Relaxed structures from a DFT study of the aqueous cleavage of the Ge-O bond of Ge(GeH3)3-OGeH3 (a cluster model of germanium's native oxide) by OH⁻; 3 further explicit waters

They can include metastable forms and fragments. Learned potentials proposed many of the starting structures.

The reactants' complex (5 Ge, 19 H and 5 O atoms, charge -1, singlet), relaxed in B3LYP-D4 in a continuum of water:
29
pbc="F F F"
Ge 0.772 1.49 1.525
Ge 0.624 1.091 -0.881
Ge 2.805 0.556 -1.855
Ge -0.541 2.893 -2.059
O -0.411 -0.428 -1.052
Ge -0.911 -1.199 -2.623
O -1.312 -2.073 2.625
O -2.518 -0.563 0.81
O -0.145 -0.901 4.629
O 0.518 -2.407 0.736
H -0.622 1.664 2.154
H 1.58 2.787 1.745
H 1.504 0.334 2.234
H 3.253 -0.847 -1.394
H 2.759 0.576 -3.397
H 3.852 1.588 -1.388
H -0.499 2.678 -3.586
H -2.015 2.963 -1.611
H 0.139 4.24 -1.738
H -1.846 -0.215 -3.347
H 0.365 -1.468 -3.438
H -1.627 -2.489 -2.202
H -1.78 -2.887 2.859
H -1.81 -0.468 0.139
H -2.103 -1.151 1.516
H 0.51 -0.331 4.2
H -0.611 -1.376 3.855
H 0.241 -1.734 0.079
H -0.17 -2.323 1.467

The products' complex (5 Ge, 19 H and 5 O atoms, charge -1, singlet), relaxed in B3LYP-D4 in a continuum of water:
29
pbc="F F F"
Ge 2.003 -2.348 -0.56
Ge 1.397 0.023 -0.402
Ge 0.854 0.876 -2.638
Ge 3.243 1.314 0.562
O -2.254 0.474 -0.595
Ge -2.893 -1.144 -1.09
O -0.033 0.189 0.655
O -3.048 1.947 1.618
O -0.732 -1.921 2.034
O -0.308 2.147 2.313
H 0.807 -3.195 -1.053
H 2.449 -2.921 0.805
H 3.167 -2.56 -1.555
H 2.119 0.949 -3.526
H -0.172 -0.021 -3.366
H 0.257 2.301 -2.562
H 2.934 2.829 0.568
H 4.554 1.109 -0.231
H 3.511 0.89 2.025
H -4.071 -0.846 -2.032
H -3.364 -1.904 0.169
H -1.769 -1.919 -1.802
H -1.348 0.364 -0.124
H -2.138 2.077 1.966
H -2.897 1.407 0.807
H -0.453 -1.114 1.49
H -1.591 -2.175 1.667
H -0.087 1.798 3.189
H -0.137 1.374 1.669

An intermediate (5 Ge, 19 H and 5 O atoms, charge -1, singlet), relaxed in B3LYP-D4 in a continuum of water:
29
pbc="F F F"
Ge 1.889 0.808 0.099
Ge -0.343 -0.172 -0.01
Ge -2.295 1.272 0.221
Ge -0.692 -2.589 0.023
O -0.397 0.021 -2.029
Ge 0.565 -0.936 -3.197
O -0.27 -0.264 2.164
O -0.212 2.635 -2.504
O 0.088 2.212 3.035
O 1.533 -1.995 3.033
H 2.755 0.297 -1.076
H 2.649 0.514 1.41
H 1.8 2.346 -0.05
H -3.219 0.758 1.351
H -1.881 2.714 0.602
H -3.138 1.36 -1.072
H -1.737 -2.955 1.103
H 0.604 -3.359 0.367
H -1.204 -3.131 -1.333
H 1.402 -1.988 -2.437
H 1.495 0.023 -3.973
H -0.405 -1.637 -4.174
H 0.847 -1.34 2.695
H 0.401 2.946 -1.821
H -0.281 1.65 -2.338
H -0.059 1.272 2.708
H -0.373 2.762 2.384
H -1.127 -0.571 2.495
H 1.603 -2.652 2.325
